Relaxed structures from a DFT study of the reaction Ge2H5* → GeH2* + GeH3* (decomposition of an adsorbed fragment; the group's GeH3 moves to a surface Ge atom that is three or more bonds from its site, and its Ge atom bonds to a surface Ge atom that is bonded to its site) at the two atoms of one dimer (Ge-Ge2H5 and Ge-H) on otherwise clean Si(001)-2×1, with its top layer of Ge

They can include metastable forms and reference structures, such as a clean host or a free molecule. Learned potentials proposed many of the starting structures, and made any amorphous part.

A slab (Ge18H38Si96), relaxed in r2SCAN+rVV10 with the first 64 atoms held:
152
Lattice="15.3748 0 0 0 15.3748 0 0 0 25" pbc="T T F"
H 1.922 0.789 6
H 5.766 0.789 6
H 9.609 0.789 6
H 13.453 0.789 6
H 1.922 3.055 6
H 5.766 3.055 6
H 9.609 3.055 6
H 13.453 3.055 6
H 1.922 4.633 6
H 5.766 4.633 6
H 9.609 4.633 6
H 13.453 4.633 6
H 1.922 6.899 6
H 5.766 6.899 6
H 9.609 6.899 6
H 13.453 6.899 6
H 1.922 8.476 6
H 5.766 8.476 6
H 9.609 8.476 6
H 13.453 8.476 6
H 1.922 10.742 6
H 5.766 10.742 6
H 9.609 10.742 6
H 13.453 10.742 6
H 1.922 12.32 6
H 5.766 12.32 6
H 9.609 12.32 6
H 13.453 12.32 6
H 1.922 14.586 6
H 5.766 14.586 6
H 9.609 14.586 6
H 13.453 14.586 6
Si 1.922 1.922 6.968
Si 5.766 1.922 6.968
Si 9.609 1.922 6.968
Si 13.453 1.922 6.968
Si 1.922 5.766 6.968
Si 5.766 5.766 6.968
Si 9.609 5.766 6.968
Si 13.453 5.766 6.968
Si 1.922 9.609 6.968
Si 5.766 9.609 6.968
Si 9.609 9.609 6.968
Si 13.453 9.609 6.968
Si 1.922 13.453 6.968
Si 5.766 13.453 6.968
Si 9.609 13.453 6.968
Si 13.453 13.453 6.968
Si 0 1.922 8.327
Si 3.844 1.922 8.327
Si 7.687 1.922 8.327
Si 11.531 1.922 8.327
Si 0 5.766 8.327
Si 3.844 5.766 8.327
Si 7.687 5.766 8.327
Si 11.531 5.766 8.327
Si 0 9.609 8.327
Si 3.844 9.609 8.327
Si 7.687 9.609 8.327
Si 11.531 9.609 8.327
Si 0 13.453 8.327
Si 3.844 13.453 8.327
Si 7.687 13.453 8.327
Si 11.531 13.453 8.327
Si 3.859 -0.001 9.688
Si 7.64 -0.001 9.689
Si 11.54 0 9.689
Si 15.321 0 9.686
Si 3.89 3.843 9.683
Si 7.673 3.842 9.681
Si 11.577 3.843 9.688
Si 15.354 3.844 9.687
Si 3.856 7.686 9.683
Si 7.648 7.687 9.682
Si 11.559 7.683 9.675
Si 15.324 7.687 9.687
Si 3.89 11.534 9.68
Si 7.675 11.534 9.678
Si 11.586 11.535 9.68
Si 15.358 11.531 9.686
Si 9.607 7.684 10.949
Si 9.633 11.543 10.949
Si 1.897 0 10.965
Si 1.94 3.843 10.963
Si 9.623 3.844 10.968
Si 1.899 7.687 10.967
Si 1.943 11.531 10.964
Si 9.584 15.37 10.981
Si 5.788 3.836 11.113
Si 13.47 3.847 11.129
Si 5.748 7.685 11.107
Si 13.432 7.686 11.127
Si 5.786 11.542 11.106
Si 13.476 11.528 11.124
Si 5.745 15.373 11.127
Si 13.425 15.373 11.123
Si 9.674 9.616 12.243
Si 1.92 1.923 12.301
Si 9.612 1.925 12.312
Si 1.918 5.764 12.301
Si 9.642 5.768 12.287
Si 1.925 9.611 12.304
Si 9.604 13.444 12.317
Si 1.919 13.452 12.301
Si 5.767 1.923 12.522
Si 13.449 1.92 12.519
Si 5.749 5.762 12.501
Si 13.432 5.765 12.532
Si 5.752 9.615 12.485
Si 13.438 9.609 12.525
Si 5.771 13.449 12.525
Si 13.444 13.45 12.518
Si 7.803 9.589 13.648
Si 7.763 5.793 13.745
Si 0.072 1.791 13.794
Si 7.76 1.782 13.809
Si 11.458 2.041 13.808
Si 3.769 2.054 13.794
Si 3.766 5.635 13.794
Si 11.424 5.682 13.808
Si 0.066 5.892 13.791
Si 0.069 9.479 13.79
Si 3.777 9.743 13.796
Si 11.434 9.711 13.791
Si 3.77 13.325 13.792
Si 11.454 13.306 13.808
Si 0.069 13.578 13.793
Si 7.768 13.573 13.809
Ge 2.907 0.001 14.603
Ge 0.932 3.844 14.605
Ge 8.684 3.794 14.639
Ge 2.915 7.691 14.603
Ge 0.93 11.527 14.608
Ge 10.594 15.36 14.606
Ge 8.613 11.542 14.743
Ge 8.425 7.721 14.993
Ge 10.926 7.703 14.989
Ge 3.32 3.845 15.411
Ge 11.057 3.856 15.41
Ge 0.531 7.686 15.402
Ge 3.319 11.535 15.407
Ge 11.064 11.502 15.427
Ge 0.525 15.371 15.405
Ge 8.212 15.364 15.409
H 7.635 11.356 16.382
H 11.394 7.712 16.455
H 5.732 7.935 16.849
Ge 7.237 8.138 17.06
Ge 7.546 10.45 17.701
H 7.685 7.292 18.253
H 8.865 10.731 18.409
H 6.378 11.093 18.446

A slab (Ge18H38Si96), relaxed in r2SCAN+rVV10 with the first 64 atoms held:
152
Lattice="15.3748 0 0 0 15.3748 0 0 0 25" pbc="T T F"
H 1.922 0.789 6
H 5.766 0.789 6
H 9.609 0.789 6
H 13.453 0.789 6
H 1.922 3.055 6
H 5.766 3.055 6
H 9.609 3.055 6
H 13.453 3.055 6
H 1.922 4.633 6
H 5.766 4.633 6
H 9.609 4.633 6
H 13.453 4.633 6
H 1.922 6.899 6
H 5.766 6.899 6
H 9.609 6.899 6
H 13.453 6.899 6
H 1.922 8.476 6
H 5.766 8.476 6
H 9.609 8.476 6
H 13.453 8.476 6
H 1.922 10.742 6
H 5.766 10.742 6
H 9.609 10.742 6
H 13.453 10.742 6
H 1.922 12.32 6
H 5.766 12.32 6
H 9.609 12.32 6
H 13.453 12.32 6
H 1.922 14.586 6
H 5.766 14.586 6
H 9.609 14.586 6
H 13.453 14.586 6
Si 1.922 1.922 6.968
Si 5.766 1.922 6.968
Si 9.609 1.922 6.968
Si 13.453 1.922 6.968
Si 1.922 5.766 6.968
Si 5.766 5.766 6.968
Si 9.609 5.766 6.968
Si 13.453 5.766 6.968
Si 1.922 9.609 6.968
Si 5.766 9.609 6.968
Si 9.609 9.609 6.968
Si 13.453 9.609 6.968
Si 1.922 13.453 6.968
Si 5.766 13.453 6.968
Si 9.609 13.453 6.968
Si 13.453 13.453 6.968
Si 0 1.922 8.327
Si 3.844 1.922 8.327
Si 7.687 1.922 8.327
Si 11.531 1.922 8.327
Si 0 5.766 8.327
Si 3.844 5.766 8.327
Si 7.687 5.766 8.327
Si 11.531 5.766 8.327
Si 0 9.609 8.327
Si 3.844 9.609 8.327
Si 7.687 9.609 8.327
Si 11.531 9.609 8.327
Si 0 13.453 8.327
Si 3.844 13.453 8.327
Si 7.687 13.453 8.327
Si 11.531 13.453 8.327
Si 7.644 0 9.699
Si 3.886 3.846 9.687
Si 7.651 3.846 9.679
Si 15.348 3.845 9.685
Si 11.547 3.85 9.698
Si 3.861 7.682 9.676
Si 7.654 7.679 9.684
Si 11.577 7.672 9.661
Si 15.341 7.688 9.679
Si 3.891 11.539 9.676
Si 7.68 11.54 9.683
Si 11.595 11.545 9.674
Si 15.362 11.532 9.69
Si 3.868 15.37 9.693
Si 11.525 15.368 9.698
Si 15.326 15.37 9.681
Si 9.637 7.672 10.931
Si 9.651 11.579 10.942
Si 1.931 3.844 10.964
Si 9.582 3.867 10.986
Si 1.91 7.693 10.965
Si 1.949 11.532 10.966
Si 9.58 15.34 11.02
Si 1.9 15.371 10.962
Si 5.779 3.844 11.131
Si 13.451 3.848 11.117
Si 5.744 7.682 11.101
Si 13.449 7.703 11.105
Si 13.477 11.529 11.126
Si 5.78 11.553 11.1
Si 13.426 15.348 11.108
Si 5.751 15.357 11.144
Si 9.732 9.623 12.156
Si 1.913 1.92 12.297
Si 9.528 1.936 12.298
Si 1.91 5.768 12.295
Si 9.536 5.789 12.336
Si 1.945 9.611 12.309
Si 1.912 13.453 12.304
Si 5.768 9.618 12.449
Si 9.546 13.426 12.404
Si 5.751 1.915 12.522
Si 13.481 1.905 12.48
Si 5.745 5.78 12.524
Si 13.466 5.78 12.498
Si 13.453 9.606 12.522
Si 13.426 13.444 12.537
Si 5.786 13.436 12.564
Si 7.868 9.625 13.475
Si 11.472 1.834 13.726
Si 0.072 1.78 13.798
Si 7.734 1.799 13.809
Si 3.755 2.046 13.792
Si 3.75 5.641 13.788
Si 0.071 5.907 13.798
Si 11.454 5.86 13.754
Si 0.082 9.481 13.783
Si 3.809 9.746 13.795
Si 11.436 9.716 13.754
Si 3.764 13.319 13.793
Si 0.061 13.573 13.794
Si 7.71 5.857 13.86
Si 11.443 13.241 13.851
Si 7.739 13.431 13.939
Ge 0.916 3.844 14.596
Ge 10.636 3.832 14.618
Ge 2.923 7.704 14.603
Ge 0.937 11.527 14.606
Ge 10.47 15.242 14.649
Ge 2.9 15.366 14.606
Ge 8.179 3.818 15.029
Ge 10.804 7.788 15.012
Ge 8.425 11.35 15.029
Ge 8.308 7.888 15.053
Ge 3.297 3.844 15.4
Ge 0.538 7.702 15.409
Ge 10.97 11.438 15.41
Ge 3.322 11.531 15.409
Ge 0.516 15.362 15.411
Ge 8.11 15.361 15.416
H 11.392 7.731 16.431
H 5.957 9.6 16.591
Ge 7.496 9.658 16.638
Ge 7.753 3.867 17.409
H 6.261 3.665 17.641
H 8.172 5.235 17.938
H 8.543 2.778 18.122
H 7.926 9.581 18.113

A slab (Ge18H38Si96), relaxed in r2SCAN+rVV10 with the first 64 atoms held:
152
Lattice="15.3748 0 0 0 15.3748 0 0 0 25" pbc="T T F"
H 1.922 0.789 6
H 5.766 0.789 6
H 9.609 0.789 6
H 13.453 0.789 6
H 1.922 3.055 6
H 5.766 3.055 6
H 9.609 3.055 6
H 13.453 3.055 6
H 1.922 4.633 6
H 5.766 4.633 6
H 9.609 4.633 6
H 13.453 4.633 6
H 1.922 6.899 6
H 5.766 6.899 6
H 9.609 6.899 6
H 13.453 6.899 6
H 1.922 8.476 6
H 5.766 8.476 6
H 9.609 8.476 6
H 13.453 8.476 6
H 1.922 10.742 6
H 5.766 10.742 6
H 9.609 10.742 6
H 13.453 10.742 6
H 1.922 12.32 6
H 5.766 12.32 6
H 9.609 12.32 6
H 13.453 12.32 6
H 1.922 14.586 6
H 5.766 14.586 6
H 9.609 14.586 6
H 13.453 14.586 6
Si 1.922 1.922 6.968
Si 5.766 1.922 6.968
Si 9.609 1.922 6.968
Si 13.453 1.922 6.968
Si 1.922 5.766 6.968
Si 5.766 5.766 6.968
Si 9.609 5.766 6.968
Si 13.453 5.766 6.968
Si 1.922 9.609 6.968
Si 5.766 9.609 6.968
Si 9.609 9.609 6.968
Si 13.453 9.609 6.968
Si 1.922 13.453 6.968
Si 5.766 13.453 6.968
Si 9.609 13.453 6.968
Si 13.453 13.453 6.968
Si 0 1.922 8.327
Si 3.844 1.922 8.327
Si 7.687 1.922 8.327
Si 11.531 1.922 8.327
Si 0 5.766 8.327
Si 3.844 5.766 8.327
Si 7.687 5.766 8.327
Si 11.531 5.766 8.327
Si 0 9.609 8.327
Si 3.844 9.609 8.327
Si 7.687 9.609 8.327
Si 11.531 9.609 8.327
Si 0 13.453 8.327
Si 3.844 13.453 8.327
Si 7.687 13.453 8.327
Si 11.531 13.453 8.327
Si 7.644 0 9.699
Si 3.885 3.846 9.687
Si 7.65 3.846 9.678
Si 15.347 3.845 9.685
Si 11.547 3.85 9.697
Si 3.861 7.683 9.676
Si 7.654 7.679 9.684
Si 11.578 7.673 9.661
Si 15.34 7.688 9.679
Si 3.891 11.539 9.676
Si 7.68 11.54 9.683
Si 11.596 11.546 9.674
Si 15.362 11.532 9.69
Si 3.867 15.37 9.693
Si 11.525 15.368 9.699
Si 15.325 15.37 9.681
Si 9.638 7.674 10.93
Si 9.653 11.58 10.942
Si 1.931 3.844 10.964
Si 9.582 3.867 10.985
Si 1.91 7.693 10.965
Si 1.95 11.532 10.966
Si 9.58 15.34 11.022
Si 1.899 15.37 10.962
Si 5.778 3.844 11.129
Si 13.451 3.848 11.118
Si 5.744 7.684 11.1
Si 13.449 7.701 11.107
Si 13.478 11.528 11.127
Si 5.781 11.553 11.101
Si 13.425 15.348 11.111
Si 5.751 15.356 11.143
Si 9.734 9.624 12.156
Si 1.912 1.919 12.296
Si 9.525 1.939 12.298
Si 1.91 5.768 12.296
Si 9.537 5.79 12.332
Si 1.946 9.611 12.308
Si 1.912 13.453 12.305
Si 5.77 9.618 12.448
Si 9.547 13.425 12.407
Si 5.75 1.914 12.519
Si 13.48 1.906 12.483
Si 5.744 5.781 12.521
Si 13.465 5.778 12.502
Si 13.453 9.606 12.522
Si 13.426 13.443 12.538
Si 5.786 13.436 12.563
Si 7.87 9.627 13.474
Si 11.468 1.832 13.727
Si 0.073 1.782 13.8
Si 7.73 1.8 13.809
Si 3.754 2.045 13.789
Si 3.751 5.641 13.788
Si 0.072 5.907 13.8
Si 11.449 5.855 13.757
Si 0.083 9.482 13.782
Si 3.81 9.745 13.794
Si 11.437 9.715 13.755
Si 3.765 13.317 13.793
Si 0.061 13.574 13.796
Si 7.71 5.858 13.852
Si 11.445 13.237 13.853
Si 7.739 13.43 13.94
Ge 0.92 3.845 14.6
Ge 10.627 3.827 14.625
Ge 2.924 7.704 14.602
Ge 0.937 11.528 14.606
Ge 10.467 15.237 14.644
Ge 2.902 15.364 14.606
Ge 8.166 3.822 15.028
Ge 10.802 7.787 15.011
Ge 8.305 7.887 15.05
Ge 8.425 11.35 15.03
Ge 3.304 3.843 15.399
Ge 0.539 7.703 15.409
Ge 10.972 11.435 15.414
Ge 3.323 11.53 15.409
Ge 0.518 15.363 15.412
Ge 8.11 15.361 15.413
H 11.388 7.731 16.43
H 5.945 9.599 16.56
Ge 7.483 9.657 16.63
Ge 7.626 3.908 17.39
H 6.682 5.089 17.597
H 6.942 2.616 17.815
H 7.892 9.572 18.111
H 8.883 4.121 18.226

A slab (Ge18H38Si96), relaxed in r2SCAN+rVV10 with the first 64 atoms held:
152
Lattice="15.3748 0 0 0 15.3748 0 0 0 25" pbc="T T F"
H 1.922 0.789 6
H 5.766 0.789 6
H 9.609 0.789 6
H 13.453 0.789 6
H 1.922 3.055 6
H 5.766 3.055 6
H 9.609 3.055 6
H 13.453 3.055 6
H 1.922 4.633 6
H 5.766 4.633 6
H 9.609 4.633 6
H 13.453 4.633 6
H 1.922 6.899 6
H 5.766 6.899 6
H 9.609 6.899 6
H 13.453 6.899 6
H 1.922 8.476 6
H 5.766 8.476 6
H 9.609 8.476 6
H 13.453 8.476 6
H 1.922 10.742 6
H 5.766 10.742 6
H 9.609 10.742 6
H 13.453 10.742 6
H 1.922 12.32 6
H 5.766 12.32 6
H 9.609 12.32 6
H 13.453 12.32 6
H 1.922 14.586 6
H 5.766 14.586 6
H 9.609 14.586 6
H 13.453 14.586 6
Si 1.922 1.922 6.968
Si 5.766 1.922 6.968
Si 9.609 1.922 6.968
Si 13.453 1.922 6.968
Si 1.922 5.766 6.968
Si 5.766 5.766 6.968
Si 9.609 5.766 6.968
Si 13.453 5.766 6.968
Si 1.922 9.609 6.968
Si 5.766 9.609 6.968
Si 9.609 9.609 6.968
Si 13.453 9.609 6.968
Si 1.922 13.453 6.968
Si 5.766 13.453 6.968
Si 9.609 13.453 6.968
Si 13.453 13.453 6.968
Si 0 1.922 8.327
Si 3.844 1.922 8.327
Si 7.687 1.922 8.327
Si 11.531 1.922 8.327
Si 0 5.766 8.327
Si 3.844 5.766 8.327
Si 7.687 5.766 8.327
Si 11.531 5.766 8.327
Si 0 9.609 8.327
Si 3.844 9.609 8.327
Si 7.687 9.609 8.327
Si 11.531 9.609 8.327
Si 0 13.453 8.327
Si 3.844 13.453 8.327
Si 7.687 13.453 8.327
Si 11.531 13.453 8.327
Si 3.864 0.004 9.705
Si 7.645 0.003 9.696
Si 11.519 0.005 9.704
Si 15.312 0.002 9.693
Si 3.892 3.84 9.682
Si 7.679 3.836 9.675
Si 11.582 3.826 9.663
Si 15.355 3.842 9.685
Si 3.885 7.693 9.668
Si 7.66 7.691 9.677
Si 11.567 7.703 9.66
Si 15.337 7.689 9.682
Si 3.891 11.526 9.693
Si 7.669 11.531 9.681
Si 11.542 11.527 9.693
Si 15.336 11.531 9.686
Si 9.645 3.798 10.935
Si 1.93 7.686 10.938
Si 9.625 7.711 10.931
Si 1.887 0.004 10.977
Si 9.57 0.031 11.022
Si 1.936 3.841 10.968
Si 1.921 11.54 10.96
Si 9.595 11.514 11
Si 5.759 0.016 11.148
Si 13.415 0.006 11.134
Si 5.788 3.819 11.101
Si 13.466 3.825 11.105
Si 5.763 7.694 11.104
Si 13.443 7.69 11.108
Si 5.795 11.533 11.127
Si 13.443 11.541 11.119
Si 9.748 5.755 12.144
Si 1.92 1.928 12.328
Si 2.025 5.784 12.288
Si 1.977 9.598 12.273
Si 9.595 9.583 12.337
Si 9.6 13.45 12.315
Si 1.92 13.451 12.32
Si 9.559 1.954 12.385
Si 5.801 5.752 12.449
Si 13.406 1.929 12.539
Si 13.39 5.756 12.474
Si 5.784 9.608 12.522
Si 13.355 9.612 12.503
Si 5.789 13.454 12.527
Si 13.418 13.454 12.53
Si 5.818 1.937 12.565
Si 7.899 5.742 13.477
Si 0.046 5.696 13.684
Si 0.022 9.642 13.704
Si 0.042 1.774 13.807
Si 3.794 2.052 13.796
Si 11.427 2.103 13.85
Si 11.423 5.649 13.773
Si 3.842 5.656 13.789
Si 3.78 9.718 13.773
Si 11.383 9.68 13.844
Si 3.786 13.337 13.793
Si 11.428 13.346 13.821
Si 0.048 13.588 13.803
Si 7.77 13.592 13.827
Si 7.773 1.933 13.939
Si 7.743 9.5 13.869
Ge 2.924 0.01 14.611
Ge 10.575 0.04 14.62
Ge 1.053 3.75 14.629
Ge 0.945 7.664 14.588
Ge 1.032 11.598 14.624
Ge 8.661 11.555 14.667
Ge 8.461 4.015 15.028
Ge 8.388 7.472 15.047
Ge 10.888 7.634 14.983
Ge 3.406 7.688 14.988
Ge 8.21 0.026 15.424
Ge 3.424 3.857 15.411
Ge 11.004 3.916 15.436
Ge 3.401 11.52 15.398
Ge 11.041 11.529 15.423
Ge 0.536 15.368 15.402
H 5.948 5.774 16.405
H 11.424 7.603 16.426
Ge 7.48 5.717 16.599
Ge 3.775 7.823 17.379
H 5.184 8.351 17.625
H 3.615 6.447 18.013
H 2.76 8.787 17.985
H 7.749 5.801 18.113

A slab (Ge18H38Si96), relaxed in r2SCAN+rVV10 with the first 64 atoms held:
152
Lattice="15.3748 0 0 0 15.3748 0 0 0 25" pbc="T T F"
H 1.922 0.789 6
H 5.766 0.789 6
H 9.609 0.789 6
H 13.453 0.789 6
H 1.922 3.055 6
H 5.766 3.055 6
H 9.609 3.055 6
H 13.453 3.055 6
H 1.922 4.633 6
H 5.766 4.633 6
H 9.609 4.633 6
H 13.453 4.633 6
H 1.922 6.899 6
H 5.766 6.899 6
H 9.609 6.899 6
H 13.453 6.899 6
H 1.922 8.476 6
H 5.766 8.476 6
H 9.609 8.476 6
H 13.453 8.476 6
H 1.922 10.742 6
H 5.766 10.742 6
H 9.609 10.742 6
H 13.453 10.742 6
H 1.922 12.32 6
H 5.766 12.32 6
H 9.609 12.32 6
H 13.453 12.32 6
H 1.922 14.586 6
H 5.766 14.586 6
H 9.609 14.586 6
H 13.453 14.586 6
Si 1.922 1.922 6.968
Si 5.766 1.922 6.968
Si 9.609 1.922 6.968
Si 13.453 1.922 6.968
Si 1.922 5.766 6.968
Si 5.766 5.766 6.968
Si 9.609 5.766 6.968
Si 13.453 5.766 6.968
Si 1.922 9.609 6.968
Si 5.766 9.609 6.968
Si 9.609 9.609 6.968
Si 13.453 9.609 6.968
Si 1.922 13.453 6.968
Si 5.766 13.453 6.968
Si 9.609 13.453 6.968
Si 13.453 13.453 6.968
Si 0 1.922 8.327
Si 3.844 1.922 8.327
Si 7.687 1.922 8.327
Si 11.531 1.922 8.327
Si 0 5.766 8.327
Si 3.844 5.766 8.327
Si 7.687 5.766 8.327
Si 11.531 5.766 8.327
Si 0 9.609 8.327
Si 3.844 9.609 8.327
Si 7.687 9.609 8.327
Si 11.531 9.609 8.327
Si 0 13.453 8.327
Si 3.844 13.453 8.327
Si 7.687 13.453 8.327
Si 11.531 13.453 8.327
Si 7.635 -0.001 9.693
Si 15.321 0.001 9.685
Si 3.892 3.846 9.691
Si 7.67 3.844 9.69
Si 11.559 3.849 9.703
Si 15.347 3.845 9.691
Si 3.856 7.681 9.68
Si 7.644 7.683 9.677
Si 11.569 7.673 9.665
Si 15.332 7.684 9.683
Si 3.889 11.538 9.677
Si 7.669 11.536 9.672
Si 11.597 11.545 9.666
Si 15.367 11.533 9.683
Si 3.864 15.372 9.696
Si 11.527 15.37 9.697
Si 9.614 7.649 10.92
Si 9.644 11.565 10.916
Si 1.896 0.001 10.966
Si 1.936 3.844 10.965
Si 9.605 3.859 11.005
Si 1.905 7.688 10.967
Si 1.948 11.533 10.967
Si 9.569 15.359 11
Si 13.422 0.005 11.119
Si 5.792 3.846 11.132
Si 13.459 3.849 11.137
Si 5.744 7.676 11.103
Si 13.441 7.674 11.116
Si 13.481 11.534 11.112
Si 5.78 11.553 11.102
Si 5.751 15.365 11.146
Si 9.714 9.608 12.131
Si 1.914 1.923 12.303
Si 9.595 1.919 12.324
Si 1.909 5.765 12.302
Si 9.594 5.79 12.347
Si 1.948 9.61 12.306
Si 9.535 13.424 12.335
Si 1.913 13.454 12.305
Si 5.76 9.614 12.449
Si 5.764 1.924 12.531
Si 13.441 1.919 12.53
Si 5.758 5.775 12.534
Si 13.42 5.768 12.543
Si 13.49 9.607 12.491
Si 13.456 13.454 12.509
Si 5.781 13.44 12.558
Si 7.865 9.621 13.476
Si 11.463 9.605 13.687
Si 11.432 13.403 13.749
Si 0.068 1.791 13.801
Si 7.753 1.796 13.824
Si 11.446 2.05 13.82
Si 3.762 2.054 13.798
Si 3.756 5.638 13.794
Si 11.407 5.694 13.827
Si 0.06 5.899 13.796
Si 0.093 9.48 13.788
Si 3.804 9.743 13.799
Si 3.763 13.323 13.795
Si 0.068 13.585 13.804
Si 7.729 5.868 13.873
Si 7.757 13.483 13.907
Ge 2.906 0 14.606
Ge 10.528 0.027 14.644
Ge 0.924 3.848 14.605
Ge 2.921 7.697 14.605
Ge 0.935 11.532 14.61
Ge 8.662 3.823 14.67
Ge 10.883 7.709 14.998
Ge 8.392 7.9 15.042
Ge 8.329 11.377 15.023
Ge 10.832 11.473 15.023
Ge 0.527 0.001 15.419
Ge 3.307 3.846 15.411
Ge 11.043 3.862 15.417
Ge 0.535 7.692 15.407
Ge 3.322 11.534 15.411
Ge 8.161 15.361 15.438
H 11.432 7.792 16.431
H 6.057 9.604 16.714
Ge 7.594 9.629 16.673
H 13.45 11.347 16.931
Ge 11.952 11.557 17.161
H 11.744 12.935 17.785
H 8.116 9.621 18.119
H 11.441 10.485 18.117
